Relaxed structures: C2/m Al2O3(100) on Pnnm RuAs2(010)

1 cell of Al2O3(100) on 1 of RuAs2(010), with [010] along [001]; the film is strained by +3.1% and −3.2% in the plane and +0.5% along its normal. The learned potential PET-MAD placed the film on the substrate, for up to three pairs of terminations. DFT then relaxed up to 6 Å on each side of the interface, with the rest of the substrate held and the rest of the film rigid, and the same atoms of each slab alone.

The interface (16 Al, 16 As, 24 O and 8 Ru atoms), relaxed in r2SCAN+rVV10:
64
Lattice="2.9917 0 0 0 5.4274 0 0 0 60.48" pbc="T T F"
As 0.002 4.524 6.757
Ru 1.497 2.789 7.701
As 0.007 0.959 8.414
As 1.502 3.649 9.883
Ru 0.006 0.01 10.696
As 1.502 1.773 11.525
As 0 4.502 12.955
Ru 1.496 2.714 13.782
As 0 0.925 14.609
As 1.496 3.639 16.052
Ru 0 0 16.878
As 1.496 1.789 17.705
As 0 4.502 19.148
Ru 1.496 2.714 19.975
As 0 0.925 20.802
As 1.496 3.639 22.244
Ru 0 0 23.071
As 1.496 1.789 23.898
As 2.991 4.486 25.336
Ru 1.495 2.716 26.162
As 2.99 0.93 26.979
As 1.493 3.657 28.446
Ru 2.989 0.08 29.137
As 1.493 1.809 30.072
O 2.988 0.786 32.622
O 2.988 3.213 32.654
Al 1.492 2.01 32.798
Al 2.988 4.721 33.552
O 1.492 4.746 34.516
O 1.491 1.978 34.639
Al 2.987 2.007 35.572
O 2.986 3.514 36.422
Al 1.49 4.637 36.396
O 2.986 0.548 36.569
O 1.49 4.822 38.31
Al 2.986 0.738 38.479
O 1.49 1.864 38.48
Al 1.489 3.374 39.331
O 2.986 0.592 40.342
O 2.985 3.42 40.274
Al 1.49 0.636 41.286
O 1.489 2.148 42.135
Al 2.985 3.272 42.138
O 1.49 4.614 42.306
O 2.986 3.443 44.043
O 2.986 0.485 44.213
Al 1.49 4.787 44.212
Al 2.985 1.995 45.064
O 1.489 2.041 46.007
O 1.49 4.641 46.075
Al 2.986 4.685 47.019
O 2.985 0.769 47.868
Al 1.489 1.893 47.871
O 2.986 3.235 48.039
O 1.489 2.079 49.771
O 1.49 4.528 49.912
Al 2.985 3.41 49.964
Al 1.489 0.613 50.745
O 2.985 0.645 51.669
O 2.986 3.306 51.855
Al 1.49 3.328 52.837
Al 2.985 0.625 53.489
O 1.488 1.808 53.732
O 1.489 4.86 53.707

The strained slab of C2/m Al2O3(100) alone (16 Al and 24 O atoms), relaxed in r2SCAN+rVV10:
40
Lattice="2.9917 0 0 0 5.4274 0 0 0 34.56" pbc="T T F"
O 2.983 0.824 6.721
O 2.983 3.207 6.748
Al 1.488 2.011 6.96
Al 2.984 4.736 7.619
O 1.488 4.757 8.598
O 1.488 1.991 8.778
Al 2.984 2.022 9.702
O 2.984 3.534 10.531
Al 1.488 4.652 10.493
O 2.984 0.557 10.677
O 1.487 4.829 12.415
Al 2.984 0.744 12.584
O 1.488 1.87 12.585
Al 1.487 3.38 13.436
O 2.984 0.598 14.447
O 2.982 3.426 14.379
Al 1.488 0.642 15.391
O 1.487 2.154 16.241
Al 2.982 3.278 16.243
O 1.487 4.62 16.411
O 2.983 3.45 18.149
O 2.984 0.491 18.319
Al 1.488 4.793 18.317
Al 2.983 2.002 19.169
O 1.487 2.047 20.112
O 1.488 4.647 20.181
Al 2.983 4.691 21.124
O 2.982 0.775 21.974
Al 1.486 1.899 21.976
O 2.983 3.242 22.144
O 1.486 2.085 23.876
O 1.487 4.535 24.018
Al 2.983 3.416 24.069
Al 1.487 0.619 24.851
O 2.983 0.651 25.775
O 2.983 3.313 25.96
Al 1.488 3.334 26.942
Al 2.982 0.631 27.594
O 1.486 1.815 27.838
O 1.487 4.866 27.813
